Relaxed structures from a DFT study of a C dangling bond (backed by three C, a C on a Si site of the top layer) near the interface of SiO2 on the polar faces of 4H-SiC (model 4)

They can include metastable forms and reference structures, such as a clean host or a free molecule. Learned potentials proposed many of the starting structures, and made any amorphous part.

A reaction's end (C92H9O62Si118, charge +1), relaxed in HSE06:
281
Lattice="11.0972 0 0 -0.4268 11.089 0 -0.2095 -0.4619 25.8273" pbc="T T T"
C 10.214 9.21 0.566
C 1.642 0.391 0.732
C 9.735 1.122 0.734
C 6.708 1.917 0.706
C 0.759 3.328 0.728
C 8.882 4.122 0.662
C 7.172 9.96 0.679
C 3.767 2.573 0.849
C 5.92 4.713 0.822
C 2.942 5.533 0.797
C -0.043 6.28 0.78
C 8.044 7.029 0.808
C 5.066 7.735 0.845
C 2.182 8.562 0.778
C 4.177 10.664 0.764
Si 6.315 0.149 1.266
Si 8.448 2.372 1.309
Si 1.679 6.79 1.323
Si 9.768 7.519 1.323
Si 0.802 9.744 1.325
Si 8.916 10.455 1.261
Si 3.346 0.84 1.392
Si 0.348 1.607 1.358
Si 2.476 3.816 1.37
Si 10.592 4.569 1.354
Si 7.624 5.303 1.389
Si 4.643 6.003 1.376
Si 6.768 8.239 1.393
Si 5.443 3.056 1.533
Si 3.839 8.97 1.533
C 6.349 0.128 3.205
C 0.362 1.598 3.247
C 8.469 2.35 3.222
C 10.602 4.558 3.249
C 1.662 6.791 3.236
C 9.763 7.524 3.23
C 0.794 9.725 3.229
C 8.909 10.459 3.188
C 3.353 0.846 3.281
C 2.489 3.812 3.27
C 7.623 5.294 3.277
C 4.655 6.017 3.279
C 6.774 8.257 3.277
C 5.476 3.06 3.366
C 3.808 8.986 3.367
Si 9.747 1.103 3.84
Si 1.641 0.362 3.872
Si 6.779 1.832 3.889
Si 3.758 2.574 3.918
Si 0.782 3.324 3.874
Si 8.902 4.062 3.877
Si 5.924 4.798 3.918
Si 2.931 5.542 3.871
Si -0.054 6.291 3.852
Si 8.06 7.025 3.877
Si 5.084 7.742 3.921
Si 2.074 8.499 3.892
Si 10.182 9.239 3.852
Si 7.2 9.985 3.85
Si 4.229 10.727 3.901
C 9.748 1.102 5.742
C -0.059 6.284 5.749
C 10.181 9.243 5.747
C 1.645 0.366 5.764
C 6.778 1.837 5.781
C 3.775 2.578 5.795
C 0.785 3.32 5.763
C 8.904 4.056 5.766
C 5.924 4.801 5.795
C 2.929 5.542 5.762
C 8.054 7.021 5.768
C 5.072 7.755 5.798
C 2.071 8.502 5.777
C 7.196 9.985 5.752
C 4.222 10.725 5.786
Si 8.053 0.608 6.397
Si 5.07 1.352 6.415
Si 2.067 2.095 6.396
Si 10.178 2.822 6.389
Si 7.204 3.564 6.406
Si 4.21 4.308 6.393
Si 1.218 5.047 6.374
Si 9.333 5.784 6.382
Si 6.347 6.526 6.408
Si 3.355 7.264 6.396
Si 0.361 8.009 6.384
Si 8.473 8.752 6.378
Si 5.496 9.488 6.407
Si 2.507 10.228 6.393
Si 10.604 10.967 6.375
C -0.064 -0.115 8.269
C 8.05 0.609 8.296
C 5.073 1.348 8.316
C 2.076 2.105 8.29
C 10.178 2.819 8.295
C 7.206 3.566 8.305
C 4.217 4.304 8.28
C 1.219 5.044 8.264
C 9.328 5.784 8.277
C 6.335 6.53 8.293
C 3.353 7.26 8.29
C 0.36 8.011 8.282
C 8.468 8.754 8.274
C 5.491 9.49 8.316
C 2.507 10.229 8.29
Si 1.646 0.379 8.875
Si 9.747 1.094 8.92
Si 6.783 1.842 8.929
Si 3.794 2.586 8.9
Si 0.782 3.331 8.898
Si 8.914 4.062 8.92
Si 5.92 4.8 8.9
Si 2.929 5.522 8.881
Si -0.059 6.272 8.877
Si 8.041 7.024 8.878
Si 5.055 7.763 8.919
Si 2.077 8.497 8.891
Si 10.173 9.255 8.879
Si 7.201 9.982 8.93
Si 4.207 10.714 8.939
C 1.644 0.39 10.749
C 8.037 7.03 10.748
C 9.737 1.085 10.829
C 6.792 1.845 10.826
C 3.811 2.583 10.797
C 0.773 3.331 10.799
C 8.922 4.069 10.83
C 5.921 4.802 10.784
C 2.931 5.499 10.765
C -0.051 6.272 10.757
C 5.045 7.765 10.822
C 2.077 8.491 10.777
C 10.176 9.262 10.76
C 7.194 9.987 10.839
C 4.197 10.715 10.868
Si 9.761 7.52 11.308
Si 0.797 9.748 11.335
Si 3.332 0.887 11.4
Si 0.344 1.597 11.386
Si 5.524 3.081 11.433
Si 2.495 3.764 11.381
Si 7.627 5.312 11.394
Si 4.624 6.021 11.393
Si 1.665 6.744 11.358
Si 6.767 8.257 11.423
Si 6.345 0.134 11.479
Si 8.496 2.347 11.474
Si 10.62 4.588 11.473
Si 3.752 8.979 11.485
Si 8.9 10.444 11.503
C 9.772 7.524 13.124
C 1.715 6.673 13.208
C 0.832 9.775 13.18
C 3.292 1.036 13.338
C 0.322 1.591 13.251
C 5.694 3.131 13.327
C 2.535 3.598 13.3
C 7.64 5.344 13.273
C 4.603 6.005 13.269
C 6.77 8.249 13.316
C 6.33 0.159 13.386
C 8.543 2.364 13.399
C 10.642 4.631 13.482
C 3.723 8.991 13.467
C 8.901 10.404 13.532
H 4.751 2.88 13.82
Si 8.131 7.055 13.811
Si 1.553 0.358 13.867
C 3.164 2.396 13.87
Si 5.943 4.867 13.886
Si 2.936 5.432 13.901
Si 0.006 6.491 13.927
Si 5.079 7.71 13.93
Si 1.9 8.415 13.929
Si 10.336 9.097 13.933
Si 9.774 1.084 13.989
Si 6.87 1.869 14.02
Si 0.725 3.267 13.972
Si 8.876 4.141 14.009
Si 4.177 10.767 14.004
Si 7.109 9.941 14.06
H 3.36 2.473 14.946
C 0.377 8.02 15.142
O 8.459 7.01 15.421
O 1.454 0.427 15.507
O 5.717 4.935 15.505
O 2.831 5.339 15.517
O 5.351 7.511 15.541
O 10.028 1.165 15.623
O 6.996 1.915 15.647
O 0.809 2.996 15.599
O 8.616 4.384 15.626
O 4.221 10.711 15.635
O 6.719 9.863 15.678
Si 0.419 1.51 16.188
H 0.383 8.072 16.223
Si 8.474 5.778 16.483
Si 5.625 6.224 16.504
Si 5.427 10.225 16.629
Si 2.908 5.47 17.132
Si 6.748 1.852 17.244
O 7.063 6.064 17.285
O 9.803 5.754 17.382
O 5.535 2.869 17.543
O 1.455 6.084 17.513
O 4.311 6.253 17.451
O 6.253 0.366 17.573
O 0.546 1.443 17.763
O 4.843 9.204 17.759
O 3.213 4.092 17.912
O 8.023 2.026 18.233
Si -0.008 6.21 18.233
O -0.327 7.767 18.555
Si 4.498 3.416 18.653
O 10.511 10.378 19.144
Si 0.242 0.867 19.244
Si 4.574 9.603 19.327
O 3.934 -0.284 19.488
O 3.792 2.254 19.469
O 0.054 5.24 19.542
Si -0.013 8.945 19.62
O 5.426 4.297 19.662
O 10.119 1.763 19.828
Si 8.5 1.96 19.801
O 1.586 8.998 19.764
O 5.963 9.97 20.002
O 1.601 0.953 20.111
Si 3.219 0.967 20.205
O 2.245 6.458 20.229
O 4.025 8.341 20.183
O 7.933 3.368 20.405
Si 2.526 8.007 20.627
O 7.941 0.748 20.73
Si 1.079 5.45 20.762
Si 6.453 3.887 20.864
O 8.257 9.278 20.952
O 10.567 8.474 21.077
Si 7.058 10.331 21.094
O 1.796 4.151 21.41
O 5.807 2.604 21.594
O 8.57 6.753 21.741
O 3.65 1.099 21.768
Si 9.153 8.258 21.808
O 6.549 5.144 21.868
O 0.385 6.176 22.028
O 2.143 8.197 22.202
Si 4.578 2.178 22.527
O 6.533 10.058 22.606
Si 7.483 6.107 22.759
O 3.793 3.53 22.939
Si 2.437 4.366 22.904
Si 1.379 7.016 23.026
O 2.594 5.944 23.305
O 6.628 7.376 23.384
O 9.199 8.565 23.41
Si 6.236 8.94 23.746
O 5.204 1.567 23.897
O 8.221 5.175 23.902
O 4.632 9.03 23.976
O 0.968 1.421 24.135
O 7.655 2.551 24.075
O 10.121 3.273 24.114
O 1.487 3.901 24.096
O -0.012 10.053 24.095
O 2.967 -0.343 24.171
O 0.334 7.463 24.177
Si 10.38 8.675 24.524
Si 8.649 3.738 24.595
Si 1.469 0.003 24.703
Si 0.467 2.844 24.708
Si 6.271 2.285 24.881
Si 3.46 9.624 24.902
O 7.027 9.452 25.066
O 5.745 3.839 25.25
O 2.448 8.333 25.236
H 9.535 0.675 25.463
H 2.763 5.08 25.535
H -0.252 5.806 25.513
H 7.795 6.56 25.545
H 3.627 2.121 25.584
H 4.793 7.284 25.581
